Relaxed surfaces of Y6Nb3C8 (P-31m)

Miller indices refer to the conventional cell with roughly a = 5.8 Å, c = 8.6 Å. A slab's termination, or an adsorbate's site, needn't be the most stable one. Unless it was free, the lattice is the bulk crystal's, which may come from another functional.

A (2-1-11) slab (32 C, 12 Nb and 24 Y atoms, net moment 2.9 μB), relaxed in r2SCAN with the first 26 atoms held:
68
Lattice="10.1338 0 0 5.0669 9.0834 0 0 0 26.0198" pbc="T T F"
C 5.067 3.652 11.273
C 8.445 3.652 11.273
C 11.823 3.652 11.273
Nb 3.378 2.186 11.804
Nb 6.756 2.186 11.804
Nb 10.134 2.186 11.804
C 1.689 0.721 12.336
C 5.067 0.721 12.336
C 8.445 0.721 12.336
Y 8.384 8.049 12.732
Y 11.883 8.049 12.732
Y 5.067 8.015 12.831
C 6.756 6.257 13.189
C 13.512 6.257 13.189
Y 5.067 4.499 13.547
Y 8.384 4.465 13.646
Y 11.883 4.465 13.646
C 3.378 2.709 14.042
C 6.756 2.709 14.042
C 10.134 2.709 14.042
Nb 1.689 1.244 14.574
Nb 5.067 1.244 14.574
Nb 8.445 1.244 14.574
C 5.067 8.862 15.105
C 8.445 8.862 15.105
C 11.823 8.862 15.105
Y 5.082 5.418 7.392
Y 8.477 6.071 8.006
Y 11.937 6.157 8.071
C 3.373 4.38 8.47
C 6.789 4.442 8.486
C 10.155 4.55 8.637
C 4.234 7.2 8.669
Nb 8.479 3.132 9.322
Nb 11.801 3.139 9.312
Nb 5.059 3.031 9.357
C 6.748 1.713 9.639
C 10.135 1.724 9.628
C 5.115 7.106 9.606
C 3.377 1.694 9.659
Y 8.381 0.009 9.937
Y 10.121 8.951 9.937
Y 6.78 9.053 9.909
C 8.412 7.212 10.095
C 11.818 7.217 10.199
Y 3.369 5.511 10.823
Y 6.777 5.526 10.8
Y 10.134 5.534 10.814
Y 6.789 7.003 15.53
Y 13.478 7.004 15.53
Y 10.134 6.977 15.583
C 8.393 5.298 16.293
C 11.876 5.299 16.293
Y 10.134 3.537 16.447
Y 3.343 3.461 16.488
Y 6.793 3.461 16.487
C 1.71 1.714 16.742
C 8.428 1.714 16.746
C 5.068 1.703 16.754
Nb 10.133 0.338 17.04
Nb 3.392 0.31 17.053
Nb 6.74 0.309 17.052
C 6.735 8.019 17.841
C 10.136 7.961 17.773
C 13.538 8.017 17.841
Y 8.417 6.452 18.376
Y 11.854 6.452 18.377
Y 5.069 6.761 18.739

A (2-1-12) slab (40 C, 15 Nb and 30 Y atoms, net moment 4.5 μB), relaxed in r2SCAN:
85
Lattice="10.1338 0 0 0 10.401 0 0 0 25.2205" pbc="T T F"
Y 0 3.744 7.354
Y 3.285 3.588 7.69
Y 6.848 3.588 7.69
C 1.733 5.481 7.702
C 8.4 5.481 7.702
Y 0 7.339 7.719
C 5.067 1.715 7.843
C 1.65 1.762 7.794
C 8.484 1.762 7.794
Y 3.311 7.421 7.768
Y 6.823 7.421 7.768
C 1.716 9.126 8.034
C 5.067 9.133 8
C 8.418 9.126 8.034
Nb 3.408 0.249 8.11
Nb 6.726 0.249 8.11
Nb 0 0.33 8.084
C 0 0.219 10.118
C 3.38 0.204 10.143
C 6.754 0.204 10.143
C 3.37 3.852 10.117
C 6.764 3.852 10.117
Y 1.73 5.668 10.111
Y 8.404 5.668 10.111
Y 1.747 2.053 10.217
Y 5.067 2.113 10.187
Y 8.387 2.053 10.217
Nb 1.675 8.962 10.216
Nb 8.459 8.962 10.216
Y 5.067 5.624 10.253
C 0 7.483 10.281
C 3.372 7.464 10.273
C 6.762 7.464 10.273
Nb 5.067 8.954 10.288
Y 0 0.369 12.512
C 1.687 8.911 12.525
C 5.067 8.931 12.501
C 8.447 8.911 12.525
Y 3.304 0.283 12.623
Y 6.83 0.283 12.623
C 1.693 2.173 12.61
C 8.441 2.173 12.61
Y 3.304 4.063 12.598
Y 6.83 4.063 12.598
Nb 0 7.374 12.61
Nb 3.326 7.374 12.61
Nb 6.808 7.374 12.61
Y 0 3.977 12.709
C 1.687 5.836 12.696
C 5.067 5.816 12.72
C 8.447 5.836 12.696
Nb 5.067 5.793 14.933
C 0 7.264 14.94
C 3.372 7.283 14.947
C 6.762 7.283 14.947
Y 5.067 2.233 15.033
Y 1.747 2.293 15.004
Y 8.387 2.293 15.004
Nb 1.675 5.785 15.005
Nb 8.459 5.785 15.005
Y 5.067 9.123 14.967
C 3.37 0.494 15.103
C 6.764 0.494 15.103
C 0 4.127 15.102
C 3.38 4.142 15.078
C 6.754 4.142 15.078
Y 1.73 9.079 15.109
Y 8.404 9.079 15.109
Nb 0 4.016 17.137
Nb 3.408 4.097 17.111
Nb 6.726 4.097 17.111
C 1.716 5.621 17.187
C 5.067 5.614 17.221
C 8.418 5.621 17.187
C 1.65 2.585 17.426
C 5.067 2.631 17.377
C 8.484 2.585 17.426
Y 3.285 0.758 17.53
Y 6.848 0.758 17.53
Y 3.311 7.326 17.453
Y 6.823 7.326 17.453
Y 0 7.409 17.501
C 1.733 9.266 17.519
C 8.4 9.266 17.519
Y 0 0.602 17.867
